Relaxed structures from a DFT study of these cases:
- the reaction MoO2Cl2 → MoO2Cl* + Cl* at a full inhibitor layer of pyridine (bound by pyridine → C5H4N* + ½ H2; 4.5 per nm²), less one molecule per cell, on bare TiN(100)
- MoO2Cl2 adsorbed on a full inhibitor layer of pyridine (bound by pyridine → C5H4N* + ½ H2; 4.5 per nm²), less one molecule per cell, on bare TiN(100)
- the reaction [C5H4N]* + MoO2Cl2 → Cl* + [C5H4N]MoO2Cl* at a full inhibitor layer of pyridine (bound by pyridine → C5H4N* + ½ H2; 4.5 per nm²), less one molecule per cell, on bare TiN(100)
- the reaction [C5H4N]* + MoO2Cl2 → Cl* + [C5H4N]MoO2Cl* at a full inhibitor layer of pyridine (bound by pyridine → C5H4N* + ½ H2; 4.5 per nm²) on bare TiN(100)
- MoO2Cl2 adsorbed on a full inhibitor layer of pyridine (bound by pyridine → C5H4N* + ½ H2; 4.5 per nm²) on bare TiN(100)
- the reaction MoO2Cl2 → MoO2Cl* + Cl* at a full inhibitor layer of pyridine (bound by pyridine → C5H4N* + ½ H2; 4.5 per nm²) on bare TiN(100)

They can include metastable forms and reference structures, such as a clean host or a free molecule. Learned potentials proposed many of the starting structures, and made any amorphous part.

A slab (C40Cl2H32MoN88O2Ti80), relaxed in r2SCAN+rVV10 with the first 80 atoms held:
245
Lattice="13.3585 0 0 0 13.3585 0 0 0 27.5" pbc="T T F"
N 0 0 6
N 6.679 0 6
Ti 4.676 0.668 6
Ti 11.355 0.668 6
N 2.672 1.336 6
N 9.351 1.336 6
Ti 0.668 2.004 6
Ti 7.347 2.004 6
N 5.343 2.672 6
N 12.023 2.672 6
Ti 3.34 3.34 6
Ti 10.019 3.34 6
N 1.336 4.008 6
N 8.015 4.008 6
Ti 6.011 4.676 6
Ti 12.691 4.676 6
N 4.008 5.343 6
N 10.687 5.343 6
Ti 2.004 6.011 6
Ti 8.683 6.011 6
N 0 6.679 6
N 6.679 6.679 6
Ti 4.676 7.347 6
Ti 11.355 7.347 6
N 2.672 8.015 6
N 9.351 8.015 6
Ti 0.668 8.683 6
Ti 7.347 8.683 6
N 5.343 9.351 6
N 12.023 9.351 6
Ti 3.34 10.019 6
Ti 10.019 10.019 6
N 1.336 10.687 6
N 8.015 10.687 6
Ti 6.011 11.355 6
Ti 12.691 11.355 6
N 4.008 12.023 6
N 10.687 12.023 6
Ti 2.004 12.691 6
Ti 8.683 12.691 6
Ti 0 0 8.112
Ti 6.679 0 8.112
N 4.676 0.668 8.112
N 11.355 0.668 8.112
Ti 2.672 1.336 8.112
Ti 9.351 1.336 8.112
N 0.668 2.004 8.112
N 7.347 2.004 8.112
Ti 5.343 2.672 8.112
Ti 12.023 2.672 8.112
N 3.34 3.34 8.112
N 10.019 3.34 8.112
Ti 1.336 4.008 8.112
Ti 8.015 4.008 8.112
N 6.011 4.676 8.112
N 12.691 4.676 8.112
Ti 4.008 5.343 8.112
Ti 10.687 5.343 8.112
N 2.004 6.011 8.112
N 8.683 6.011 8.112
Ti 0 6.679 8.112
Ti 6.679 6.679 8.112
N 4.676 7.347 8.112
N 11.355 7.347 8.112
Ti 2.672 8.015 8.112
Ti 9.351 8.015 8.112
N 0.668 8.683 8.112
N 7.347 8.683 8.112
Ti 5.343 9.351 8.112
Ti 12.023 9.351 8.112
N 3.34 10.019 8.112
N 10.019 10.019 8.112
Ti 1.336 10.687 8.112
Ti 8.015 10.687 8.112
N 6.011 11.355 8.112
N 12.691 11.355 8.112
Ti 4.008 12.023 8.112
Ti 10.687 12.023 8.112
N 2.004 12.691 8.112
N 8.683 12.691 8.112
Ti 4.681 0.662 10.237
Ti 11.365 0.69 10.244
Ti 7.357 1.998 10.244
N 5.34 2.663 10.249
N 12.03 2.692 10.248
Ti 3.324 3.297 10.248
Ti 10.05 3.364 10.234
Ti 6.021 4.662 10.206
N 3.991 5.332 10.242
Ti 1.944 6.007 10.236
Ti 8.683 6.035 10.236
N 6.676 6.677 10.221
N 13.348 6.662 10.233
Ti 4.679 7.345 10.202
N 2.676 8.01 10.218
Ti 0.663 8.643 10.246
Ti 7.359 8.688 10.214
N 5.342 9.364 10.231
Ti 3.311 10.032 10.222
Ti 10.015 10.025 10.243
Ti 12.693 11.347 10.235
Ti 6.032 11.385 10.241
N 4.008 12.023 10.243
N 10.688 12.031 10.246
Ti 1.996 12.704 10.243
Ti 8.687 12.685 10.24
N 6.689 0.01 10.256
N 2.664 1.323 10.265
N 9.36 1.346 10.266
Ti 0.636 2.011 10.263
N 1.323 3.999 10.253
N 8.019 4.017 10.251
N 10.689 5.355 10.256
Ti 11.384 7.329 10.275
N 9.36 8.026 10.263
N 12.021 9.341 10.262
N 1.327 10.674 10.251
N 8.019 10.691 10.251
N 13.354 13.355 10.258
Ti 12.683 4.684 10.362
N 4.687 0.664 12.233
N 11.369 0.702 12.233
N 9.998 3.383 12.236
N 5.968 4.646 12.249
Ti 4.02 5.336 12.215
N 8.639 6.06 12.231
Ti 5.351 9.357 12.209
N 12.684 11.341 12.223
Ti 9.407 1.382 12.344
N 0.669 1.96 12.335
N 7.404 2.056 12.279
Ti 1.385 3.94 12.35
N 2.031 5.989 12.346
N 4.69 7.345 12.325
N 11.329 7.398 12.342
Ti 2.736 8.047 12.305
N 0.694 8.613 12.265
N 7.299 8.658 12.255
N 10.044 10.027 12.333
N 1.96 12.655 12.316
Ti 6.717 0.028 12.43
Ti 5.318 2.656 12.373
N 3.357 3.322 12.423
Ti 7.956 4.042 12.377
N 12.71 4.685 12.436
Ti 6.64 6.686 12.383
Ti 9.311 8.047 12.394
Ti 12.02 9.324 12.379
N 3.351 10.031 12.363
Ti 1.328 10.698 12.419
Ti 7.991 10.694 12.425
N 6.017 11.359 12.411
Ti 4.022 12.002 12.35
Ti 10.67 11.998 12.409
N 8.693 12.702 12.415
Ti 13.314 13.349 12.394
Ti 2.683 1.271 12.465
Ti 10.644 5.313 12.501
Ti 12.039 2.709 12.881
Ti 0.26 6.758 13.014
O 10.131 5.406 14.301
C 6.503 0.889 14.439
N 5.727 2.02 14.438
N 1.094 3.684 14.436
N 7.527 4.758 14.445
C 6.845 5.943 14.415
N 2.791 7.985 14.4
N 12.754 9.56 14.411
C 0.56 10.276 14.439
C 11.35 12.375 14.426
N 3.774 12.598 14.398
N 12.546 13.031 14.448
C 3.11 0.432 14.51
N 8.854 8.696 14.469
C 8.148 9.871 14.462
Cl 10.249 1.946 14.658
C 13.188 3.108 14.685
O 12.764 6.379 14.683
Mo 11.828 4.858 14.809
C 1.649 7.367 14.76
H 4.568 8.925 14.869
H 2.841 4.527 15.081
C 3.693 8.425 15.279
H 4.787 11.028 15.263
C 1.89 4.106 15.398
H 11.29 8.523 15.417
H 0.645 0.611 15.544
H 4.824 3.546 15.494
H 9.625 7.097 15.531
C 12.171 9.134 15.535
C 4.232 11.937 15.467
C 13.057 0.099 15.604
C 7.1 0.513 15.645
C 5.437 2.653 15.577
H 8.506 3.33 15.557
C 7.923 4.24 15.607
C 6.473 6.524 15.622
H 5.944 7.465 15.61
C 9.107 8.048 15.612
H 9.772 11.569 15.623
C 10.704 12.12 15.635
H 7.82 13.062 15.643
C 7.627 10.321 15.678
C 1.076 10.615 15.688
H 1.974 11.213 15.742
H 7.014 11.215 15.686
C 2.881 0.893 15.81
H 2.369 1.834 15.951
C 12.794 3.128 16.063
C 1.452 7.16 16.135
H 11.895 2.606 16.361
H 0.545 6.683 16.478
C 3.541 8.238 16.636
C 6.796 1.164 16.834
C 5.909 2.23 16.807
C 1.559 4.035 16.763
C 7.612 4.816 16.831
C 6.838 5.959 16.841
C 8.71 8.538 16.848
C 12.666 9.435 16.788
C 4.019 12.372 16.76
C 11.23 12.567 16.837
C 12.429 13.262 16.821
C 3.308 0.194 16.93
C 7.927 9.68 16.878
C 0.454 10.211 16.861
Cl 11.025 5.408 17.043
C 0.322 3.547 17.087
C 2.397 7.574 17.062
H 4.298 8.59 17.326
H 2.262 4.386 17.507
H 4.403 11.802 17.597
H 12.889 0.282 17.726
H 5.633 2.77 17.703
H 7.976 4.355 17.739
H 8.977 7.985 17.739
H 12.158 9.06 17.667
H 7.251 0.847 17.767
H 6.555 6.433 17.776
H 7.554 10.072 17.82
H 0.873 10.492 17.824
H 10.713 12.373 17.772
H 3.112 0.583 17.924
H 13.354 3.488 18.118
H 2.229 7.399 18.12

A slab (C40Cl2H32MoN88O2Ti80), relaxed in r2SCAN+rVV10 with the first 80 atoms held:
245
Lattice="13.3585 0 0 0 13.3585 0 0 0 27.5" pbc="T T F"
N 0 0 6
N 6.679 0 6
Ti 4.676 0.668 6
Ti 11.355 0.668 6
N 2.672 1.336 6
N 9.351 1.336 6
Ti 0.668 2.004 6
Ti 7.347 2.004 6
N 5.343 2.672 6
N 12.023 2.672 6
Ti 3.34 3.34 6
Ti 10.019 3.34 6
N 1.336 4.008 6
N 8.015 4.008 6
Ti 6.011 4.676 6
Ti 12.691 4.676 6
N 4.008 5.343 6
N 10.687 5.343 6
Ti 2.004 6.011 6
Ti 8.683 6.011 6
N 0 6.679 6
N 6.679 6.679 6
Ti 4.676 7.347 6
Ti 11.355 7.347 6
N 2.672 8.015 6
N 9.351 8.015 6
Ti 0.668 8.683 6
Ti 7.347 8.683 6
N 5.343 9.351 6
N 12.023 9.351 6
Ti 3.34 10.019 6
Ti 10.019 10.019 6
N 1.336 10.687 6
N 8.015 10.687 6
Ti 6.011 11.355 6
Ti 12.691 11.355 6
N 4.008 12.023 6
N 10.687 12.023 6
Ti 2.004 12.691 6
Ti 8.683 12.691 6
Ti 0 0 8.112
Ti 6.679 0 8.112
N 4.676 0.668 8.112
N 11.355 0.668 8.112
Ti 2.672 1.336 8.112
Ti 9.351 1.336 8.112
N 0.668 2.004 8.112
N 7.347 2.004 8.112
Ti 5.343 2.672 8.112
Ti 12.023 2.672 8.112
N 3.34 3.34 8.112
N 10.019 3.34 8.112
Ti 1.336 4.008 8.112
Ti 8.015 4.008 8.112
N 6.011 4.676 8.112
N 12.691 4.676 8.112
Ti 4.008 5.343 8.112
Ti 10.687 5.343 8.112
N 2.004 6.011 8.112
N 8.683 6.011 8.112
Ti 0 6.679 8.112
Ti 6.679 6.679 8.112
N 4.676 7.347 8.112
N 11.355 7.347 8.112
Ti 2.672 8.015 8.112
Ti 9.351 8.015 8.112
N 0.668 8.683 8.112
N 7.347 8.683 8.112
Ti 5.343 9.351 8.112
Ti 12.023 9.351 8.112
N 3.34 10.019 8.112
N 10.019 10.019 8.112
Ti 1.336 10.687 8.112
Ti 8.015 10.687 8.112
N 6.011 11.355 8.112
N 12.691 11.355 8.112
Ti 4.008 12.023 8.112
Ti 10.687 12.023 8.112
N 2.004 12.691 8.112
N 8.683 12.691 8.112
Ti 11.369 0.678 10.219
N 2.67 1.325 10.207
N 9.342 1.338 10.248
Ti 7.32 1.997 10.235
N 12.038 2.675 10.244
Ti 10.02 3.351 10.226
N 8.017 4.015 10.248
Ti 6.012 4.672 10.243
Ti 12.72 4.663 10.23
N 10.696 5.356 10.24
Ti 2 5.987 10.248
Ti 8.663 6.04 10.206
N 0.005 6.677 10.242
N 6.674 6.677 10.239
Ti 4.672 7.319 10.229
Ti 11.367 7.376 10.238
N 2.675 8 10.248
N 9.36 8.034 10.242
Ti 0.674 8.671 10.224
Ti 7.363 8.689 10.236
N 5.34 9.351 10.246
Ti 3.315 10.021 10.224
Ti 10.012 10.045 10.237
N 1.332 10.689 10.241
Ti 12.694 11.35 10.235
Ti 6.027 11.385 10.243
N 4.006 12.014 10.229
N 10.682 12.038 10.247
Ti 8.666 12.674 10.238
N 0 0.001 10.254
N 6.662 0.011 10.281
Ti 4.634 0.665 10.268
Ti 0.705 1.984 10.286
N 5.336 2.666 10.278
Ti 3.326 3.297 10.271
N 1.341 3.986 10.278
N 4.005 5.321 10.26
N 12.022 9.36 10.253
N 8.011 10.688 10.261
Ti 2.003 12.718 10.25
Ti 9.334 1.351 12.237
Ti 10.708 5.374 12.222
N 8.732 6.063 12.217
N 0.668 8.669 12.209
Ti 5.336 9.329 12.225
N 12.678 11.374 12.219
N 4.605 0.668 12.327
N 11.331 0.73 12.251
N 7.373 2.051 12.29
N 3.344 3.314 12.314
N 6.008 4.649 12.29
N 12.686 4.716 12.262
N 2.019 5.949 12.276
N 7.311 8.662 12.281
N 10.05 10.055 12.31
Ti 4.006 11.974 12.328
N 1.975 12.656 12.345
Ti 13.351 0.006 12.371
N 0.728 1.932 12.358
Ti 5.356 2.693 12.384
Ti 11.964 2.693 12.394
N 10.021 3.365 12.406
Ti 1.33 3.929 12.423
Ti 8.068 4.047 12.354
Ti 3.997 5.326 12.372
Ti 0.015 6.699 12.429
Ti 6.668 6.67 12.397
N 4.68 7.341 12.391
N 11.362 7.356 12.426
Ti 2.688 7.996 12.361
Ti 9.352 8.034 12.353
Ti 12.012 9.378 12.379
N 3.333 9.986 12.365
Ti 1.335 10.652 12.406
Ti 7.998 10.679 12.448
N 6.018 11.345 12.378
Ti 10.666 12.054 12.415
N 8.67 12.708 12.407
Ti 6.659 0.027 12.493
Ti 2.765 1.16 13.085
C 12.558 3.126 14.427
N 8.047 4.926 14.383
C 7.178 5.986 14.423
C 0.819 7.092 14.448
N 2.083 7.613 14.394
N 9.004 8.645 14.42
N 12.65 9.824 14.4
C 0.585 10.244 14.398
N 4.015 11.964 14.417
C 11.323 12.593 14.439
N 12.578 13.14 14.414
C 6.413 0.855 14.456
N 0.446 3.682 14.511
C 8.308 9.83 14.507
O 2.958 2.105 14.744
N 5.773 2.124 14.66
Cl 4.053 5.069 14.753
H 5.329 10.425 14.847
C 3.182 12.956 14.797
H 7.816 12.834 15.167
H 9.437 3.742 15.335
H 9.947 7.06 15.342
H 3.82 8.179 15.348
C 4.629 11.139 15.274
C 7.276 0.384 15.398
H 0.762 0.699 15.401
C 13.163 0.213 15.53
H 10.873 2.417 15.542
H 6.373 3.993 15.543
C 8.719 4.54 15.473
C 2.817 7.788 15.495
C 9.398 7.983 15.51
H 10.928 9.493 15.454
C 11.973 9.721 15.544
C 11.836 2.915 15.601
C 1.219 10.401 15.624
H 2.269 10.628 15.631
C 6.269 2.939 15.75
C 0.962 3.98 15.706
H 1.937 4.447 15.709
C 6.818 6.467 15.683
C 0.286 6.837 15.711
H 9.667 12.123 15.708
C 10.663 12.543 15.667
H 12.633 6.448 15.788
H 6.059 7.239 15.756
C 7.961 10.256 15.795
H 7.356 11.147 15.914
Mo 4.209 2.655 16.008
C 2.89 13.01 16.168
H 2.227 0.413 16.548
C 7.58 1.083 16.61
C 4.413 11.216 16.634
C 8.468 5.08 16.723
C 12.571 0.101 16.777
C 7.115 2.342 16.757
C 12.368 3.236 16.845
C 7.431 5.996 16.838
C 2.342 7.487 16.757
C 9.151 8.436 16.795
C 12.55 9.93 16.781
C 0.539 10.246 16.821
C 11.283 12.956 16.841
C 0.289 3.762 16.9
C 1.039 7.025 16.864
C 8.393 9.587 16.937
C 3.499 12.162 17.08
O 4.344 1.482 17.188
H 4.935 10.551 17.312
H 8.216 0.629 17.362
H 7.344 2.938 17.63
H 9.031 4.737 17.582
H 2.978 7.61 17.623
H 9.521 7.878 17.645
H 13.099 0.45 17.656
Cl 4 4.326 17.749
H 11.945 9.846 17.675
H 11.803 3.047 17.754
H 0.775 4.025 17.831
H 7.135 6.376 17.809
H 0.618 6.798 17.837
H 1.055 10.38 17.767
H 10.767 12.878 17.793
H 8.141 9.965 17.922
H 3.284 12.263 18.138

A slab (C40Cl2H32MoN88O2Ti80), relaxed in r2SCAN+rVV10 with the first 80 atoms held:
245
Lattice="13.3585 0 0 0 13.3585 0 0 0 27.5" pbc="T T F"
N 0 0 6
N 6.679 0 6
Ti 4.676 0.668 6
Ti 11.355 0.668 6
N 2.672 1.336 6
N 9.351 1.336 6
Ti 0.668 2.004 6
Ti 7.347 2.004 6
N 5.343 2.672 6
N 12.023 2.672 6
Ti 3.34 3.34 6
Ti 10.019 3.34 6
N 1.336 4.008 6
N 8.015 4.008 6
Ti 6.011 4.676 6
Ti 12.691 4.676 6
N 4.008 5.343 6
N 10.687 5.343 6
Ti 2.004 6.011 6
Ti 8.683 6.011 6
N 0 6.679 6
N 6.679 6.679 6
Ti 4.676 7.347 6
Ti 11.355 7.347 6
N 2.672 8.015 6
N 9.351 8.015 6
Ti 0.668 8.683 6
Ti 7.347 8.683 6
N 5.343 9.351 6
N 12.023 9.351 6
Ti 3.34 10.019 6
Ti 10.019 10.019 6
N 1.336 10.687 6
N 8.015 10.687 6
Ti 6.011 11.355 6
Ti 12.691 11.355 6
N 4.008 12.023 6
N 10.687 12.023 6
Ti 2.004 12.691 6
Ti 8.683 12.691 6
Ti 0 0 8.112
Ti 6.679 0 8.112
N 4.676 0.668 8.112
N 11.355 0.668 8.112
Ti 2.672 1.336 8.112
Ti 9.351 1.336 8.112
N 0.668 2.004 8.112
N 7.347 2.004 8.112
Ti 5.343 2.672 8.112
Ti 12.023 2.672 8.112
N 3.34 3.34 8.112
N 10.019 3.34 8.112
Ti 1.336 4.008 8.112
Ti 8.015 4.008 8.112
N 6.011 4.676 8.112
N 12.691 4.676 8.112
Ti 4.008 5.343 8.112
Ti 10.687 5.343 8.112
N 2.004 6.011 8.112
N 8.683 6.011 8.112
Ti 0 6.679 8.112
Ti 6.679 6.679 8.112
N 4.676 7.347 8.112
N 11.355 7.347 8.112
Ti 2.672 8.015 8.112
Ti 9.351 8.015 8.112
N 0.668 8.683 8.112
N 7.347 8.683 8.112
Ti 5.343 9.351 8.112
Ti 12.023 9.351 8.112
N 3.34 10.019 8.112
N 10.019 10.019 8.112
Ti 1.336 10.687 8.112
Ti 8.015 10.687 8.112
N 6.011 11.355 8.112
N 12.691 11.355 8.112
Ti 4.008 12.023 8.112
Ti 10.687 12.023 8.112
N 2.004 12.691 8.112
N 8.683 12.691 8.112
Ti 11.366 0.684 10.231
N 2.674 1.325 10.224
Ti 7.33 2.009 10.218
Ti 10.019 3.347 10.237
N 8.018 4.026 10.243
Ti 6.003 4.68 10.245
Ti 12.716 4.66 10.233
N 10.693 5.354 10.245
Ti 2.007 5.986 10.249
Ti 8.664 6.043 10.214
N 0.005 6.672 10.244
N 6.671 6.678 10.238
Ti 4.668 7.321 10.224
Ti 11.36 7.369 10.239
N 2.674 8.003 10.249
Ti 0.676 8.668 10.222
Ti 7.36 8.681 10.23
N 5.334 9.351 10.245
N 12.022 9.354 10.236
Ti 3.307 10.024 10.233
Ti 10.011 10.036 10.226
N 8.008 10.688 10.235
Ti 12.698 11.347 10.235
Ti 6.012 11.377 10.232
N 4.002 12.015 10.246
N 10.687 12.034 10.241
Ti 8.677 12.681 10.231
N 6.664 0.011 10.262
N 13.356 0 10.259
Ti 4.635 0.662 10.27
N 9.346 1.34 10.255
Ti 0.705 1.98 10.283
N 5.335 2.668 10.285
N 12.037 2.675 10.254
Ti 3.324 3.307 10.263
N 1.338 3.987 10.272
N 4.006 5.327 10.268
N 9.356 8.033 10.257
N 1.33 10.689 10.252
Ti 2.004 12.714 10.262
N 7.368 2.088 12.193
Ti 10.701 5.385 12.231
N 8.722 6.072 12.231
N 0.672 8.666 12.206
Ti 5.346 9.339 12.223
N 12.679 11.356 12.219
N 11.321 0.723 12.271
Ti 9.329 1.344 12.281
N 3.339 3.333 12.296
N 6.002 4.656 12.292
N 12.693 4.713 12.282
N 2.028 5.952 12.271
N 7.301 8.666 12.272
Ti 12.006 9.321 12.341
N 10.043 10.042 12.303
N 1.975 12.654 12.341
Ti 6.699 -0.001 12.399
Ti 13.345 0.027 12.38
N 4.654 0.656 12.375
N 0.734 1.924 12.352
Ti 5.371 2.693 12.383
Ti 11.959 2.711 12.411
N 10.016 3.371 12.426
Ti 1.345 3.915 12.411
Ti 8.067 4.061 12.353
Ti 0.028 6.667 12.424
Ti 6.655 6.669 12.4
N 11.355 7.349 12.425
N 4.677 7.352 12.376
Ti 2.678 8.017 12.364
Ti 9.315 8.06 12.385
N 3.328 9.985 12.375
Ti 1.287 10.668 12.442
Ti 7.99 10.713 12.388
N 6.008 11.354 12.392
Ti 3.992 11.964 12.358
Ti 10.685 12.017 12.406
N 8.683 12.692 12.358
Ti 3.991 5.329 12.456
Ti 2.785 1.18 13.038
C 7.121 0.948 14.3
N 12.625 9.557 14.346
C 12.617 3.121 14.445
N 7.998 4.93 14.395
C 7.119 5.98 14.43
C 0.862 6.986 14.444
N 2.065 7.637 14.402
C 8.167 10.02 14.425
C 0.433 10.25 14.441
C 11.409 12.406 14.44
N 12.569 13.129 14.412
N 0.558 3.548 14.508
N 8.837 8.828 14.509
N 3.669 11.969 14.495
O 3.48 2.086 14.588
N 6.267 2.054 14.593
Cl 4.05 5.153 14.771
C 2.941 13.066 14.832
H 8.864 13.252 14.861
C 8.206 0.716 15.112
H 4.807 10.342 15.059
H 11.133 8.481 15.217
H 9.45 3.823 15.339
H 0.6 0.897 15.4
H 3.742 8.334 15.371
C 11.993 9.09 15.421
C 4.163 11.138 15.423
C 13.104 0.25 15.532
C 8.704 4.592 15.477
C 2.788 7.837 15.506
H 7.122 11.544 15.527
H 10.897 2.572 15.599
C 11.914 2.948 15.638
C 7.677 10.612 15.594
C 1.17 3.674 15.692
H 2.209 3.971 15.668
C 6.765 6.477 15.685
C 0.409 6.55 15.689
H 6 7.244 15.75
H 9.556 7.317 15.716
C 9.054 8.28 15.707
C 0.891 10.51 15.726
H 9.968 11.5 15.739
C 10.865 12.102 15.688
C 6.444 2.741 15.821
H 6.083 3.766 15.845
H 12.819 6.026 15.752
H 1.802 11.054 15.84
Mo 4.7 1.494 15.858
O 5.529 0.06 16.196
C 2.698 13.271 16.216
C 8.377 1.383 16.364
H 2.134 0.78 16.541
C 7.495 2.343 16.726
C 8.46 5.15 16.724
C 12.42 9.334 16.708
C 7.399 6.036 16.841
C 1.156 6.756 16.842
C 2.37 7.417 16.755
C 7.941 10.055 16.84
C 3.895 11.275 16.775
C 12.592 13.334 16.788
C 12.525 3.144 16.872
C 0.513 3.467 16.899
C 8.666 8.874 16.899
C 0.219 10.08 16.859
C 11.456 12.547 16.865
H 9.186 1.084 17.023
C 3.129 12.357 17.179
H 11.866 8.935 17.55
H 4.304 10.564 17.482
H 9.05 4.84 17.577
H 2.996 7.585 17.622
H 13.075 0.382 17.668
H 7.55 2.852 17.678
H 7.592 10.541 17.746
H 11.97 2.992 17.793
H 1.065 3.585 17.823
H 0.793 6.398 17.8
H 7.114 6.433 17.809
H 8.895 8.387 17.838
H 0.611 10.312 17.845
H 11.027 12.282 17.827
Cl 4.157 2.586 17.863
H 2.903 12.522 18.227

A slab (C35Cl2H28MoN87O2Ti80), relaxed in r2SCAN+rVV10 with the first 80 atoms held:
235
Lattice="13.3585 0 0 0 13.3585 0 0 0 27.5" pbc="T T F"
N 0 0 6
N 6.679 0 6
Ti 4.676 0.668 6
Ti 11.355 0.668 6
N 2.672 1.336 6
N 9.351 1.336 6
Ti 0.668 2.004 6
Ti 7.347 2.004 6
N 5.343 2.672 6
N 12.023 2.672 6
Ti 3.34 3.34 6
Ti 10.019 3.34 6
N 1.336 4.008 6
N 8.015 4.008 6
Ti 6.011 4.676 6
Ti 12.691 4.676 6
N 4.008 5.343 6
N 10.687 5.343 6
Ti 2.004 6.011 6
Ti 8.683 6.011 6
N 0 6.679 6
N 6.679 6.679 6
Ti 4.676 7.347 6
Ti 11.355 7.347 6
N 2.672 8.015 6
N 9.351 8.015 6
Ti 0.668 8.683 6
Ti 7.347 8.683 6
N 5.343 9.351 6
N 12.023 9.351 6
Ti 3.34 10.019 6
Ti 10.019 10.019 6
N 1.336 10.687 6
N 8.015 10.687 6
Ti 6.011 11.355 6
Ti 12.691 11.355 6
N 4.008 12.023 6
N 10.687 12.023 6
Ti 2.004 12.691 6
Ti 8.683 12.691 6
Ti 0 0 8.112
Ti 6.679 0 8.112
N 4.676 0.668 8.112
N 11.355 0.668 8.112
Ti 2.672 1.336 8.112
Ti 9.351 1.336 8.112
N 0.668 2.004 8.112
N 7.347 2.004 8.112
Ti 5.343 2.672 8.112
Ti 12.023 2.672 8.112
N 3.34 3.34 8.112
N 10.019 3.34 8.112
Ti 1.336 4.008 8.112
Ti 8.015 4.008 8.112
N 6.011 4.676 8.112
N 12.691 4.676 8.112
Ti 4.008 5.343 8.112
Ti 10.687 5.343 8.112
N 2.004 6.011 8.112
N 8.683 6.011 8.112
Ti 0 6.679 8.112
Ti 6.679 6.679 8.112
N 4.676 7.347 8.112
N 11.355 7.347 8.112
Ti 2.672 8.015 8.112
Ti 9.351 8.015 8.112
N 0.668 8.683 8.112
N 7.347 8.683 8.112
Ti 5.343 9.351 8.112
Ti 12.023 9.351 8.112
N 3.34 10.019 8.112
N 10.019 10.019 8.112
Ti 1.336 10.687 8.112
Ti 8.015 10.687 8.112
N 6.011 11.355 8.112
N 12.691 11.355 8.112
Ti 4.008 12.023 8.112
Ti 10.687 12.023 8.112
N 2.004 12.691 8.112
N 8.683 12.691 8.112
Ti 4.681 0.657 10.238
Ti 11.37 0.674 10.227
Ti 7.33 2.003 10.227
Ti 10.025 3.35 10.234
N 8.023 4.013 10.244
Ti 6.029 4.668 10.227
Ti 12.717 4.672 10.228
N 10.688 5.348 10.247
Ti 1.981 6.009 10.236
Ti 8.658 6.037 10.223
N 6.671 6.676 10.247
N 13.355 6.677 10.241
Ti 4.673 7.338 10.239
Ti 11.355 7.347 10.232
Ti 0.684 8.646 10.206
Ti 7.353 8.679 10.243
N 12.017 9.355 10.238
Ti 3.346 10.012 10.231
Ti 9.987 10.045 10.222
N 1.334 10.689 10.234
Ti 6.025 11.375 10.249
Ti 12.668 11.376 10.214
N 10.681 12.035 10.245
Ti 2.008 12.726 10.229
Ti 8.68 12.673 10.241
N 6.685 0.002 10.258
N 13.356 0 10.253
N 2.674 1.332 10.26
N 9.351 1.337 10.252
Ti 0.659 1.992 10.254
N 5.337 2.668 10.251
N 12.028 2.679 10.252
Ti 3.328 3.304 10.254
N 1.34 3.994 10.262
N 4.002 5.329 10.258
N 2.678 8.006 10.252
N 9.354 8.027 10.252
N 5.345 9.352 10.258
N 8.004 10.684 10.261
N 4.008 12.017 10.251
N 4.689 0.66 12.237
Ti 9.359 1.349 12.24
Ti 4 5.331 12.249
Ti 10.692 5.359 12.235
N 0.65 8.723 12.249
Ti 12.022 9.354 12.215
Ti 1.341 10.681 12.206
N 11.342 0.711 12.291
N 0.686 1.958 12.317
N 7.393 2.041 12.262
N 5.983 4.645 12.287
N 12.679 4.722 12.276
N 2.015 5.973 12.307
N 8.723 6.045 12.265
N 7.307 8.647 12.29
Ti 5.329 9.339 12.253
N 10.048 10.047 12.286
N 12.707 11.316 12.267
N 1.96 12.661 12.289
Ti 6.691 0.016 12.446
Ti 5.345 2.668 12.374
Ti 12.016 2.687 12.427
N 3.338 3.327 12.442
N 10.026 3.355 12.412
Ti 1.333 3.987 12.391
Ti 8.031 4.024 12.354
Ti 0.002 6.695 12.414
Ti 6.665 6.663 12.424
N 4.668 7.331 12.415
N 11.355 7.359 12.409
Ti 2.665 8.004 12.372
Ti 9.36 8.038 12.368
N 3.328 10.014 12.401
Ti 7.992 10.678 12.44
N 6.009 11.348 12.43
Ti 4.003 12.004 12.364
Ti 10.676 12.02 12.415
N 8.683 12.701 12.417
Ti 13.332 13.341 12.383
Ti 2.684 1.304 12.456
N 5.775 2.082 14.417
N 0.612 3.709 14.445
N 7.819 4.743 14.406
C 7.09 5.906 14.449
C 0.692 7.195 14.444
N 1.942 7.759 14.435
N 9.083 8.739 14.443
N 3.654 12.595 14.412
C 3.137 0.501 14.488
C 6.475 0.905 14.464
C 12.739 3.108 14.465
C 8.266 9.841 14.469
C 11.411 12.339 14.451
N 12.641 12.936 14.452
H 4.365 10.895 15.343
H 8.925 3.301 15.383
H 4.967 3.72 15.396
H 0.878 0.32 15.518
C 5.537 2.804 15.517
C 8.358 4.219 15.511
H 2.186 4.577 15.476
H 10.178 7.32 15.461
H 3.51 8.613 15.479
C 3.958 11.889 15.508
C 1.218 4.095 15.573
C 2.502 8.217 15.562
C 9.522 8.178 15.573
C 13.277 13.188 15.6
C 7.009 0.526 15.699
C 12.14 2.894 15.708
C 6.844 6.471 15.699
H 12.399 6.65 15.697
C 0.017 7.124 15.665
C 7.757 10.233 15.711
H 7.029 11.037 15.749
H 9.866 11.531 15.691
C 10.84 12.003 15.68
C 3.003 1.056 15.765
H 11.177 2.394 15.75
H 6.244 7.373 15.773
H 7.625 12.994 15.755
H 2.637 2.071 15.863
C 6.772 1.273 16.849
C 6 2.423 16.765
C 0.651 3.901 16.823
C 8.193 4.795 16.76
C 0.573 7.637 16.83
C 1.844 8.196 16.78
C 9.139 8.628 16.826
C 3.787 12.392 16.785
C 12.753 12.85 16.838
C 3.32 0.336 16.909
C 12.767 3.284 16.888
C 7.399 5.93 16.855
C 8.19 9.639 16.893
C 11.505 12.246 16.877
O 3.861 5.177 16.971
H 5.781 3.036 17.629
H 8.646 4.342 17.633
H 4.039 11.786 17.646
H 1.176 4.24 17.707
H 9.528 8.149 17.715
H 2.325 8.602 17.66
H 13.318 13.068 17.735
H 7.186 0.96 17.802
H 12.292 3.109 17.848
H 7.232 6.403 17.815
H 0.036 7.589 17.771
H 11.055 11.964 17.823
H 3.207 0.79 17.888
H 7.798 9.963 17.851
O 4.799 7.629 18.09
Mo 4.168 6.076 18.388
Cl 2.286 6.169 19.704
Cl 5.56 4.89 19.781
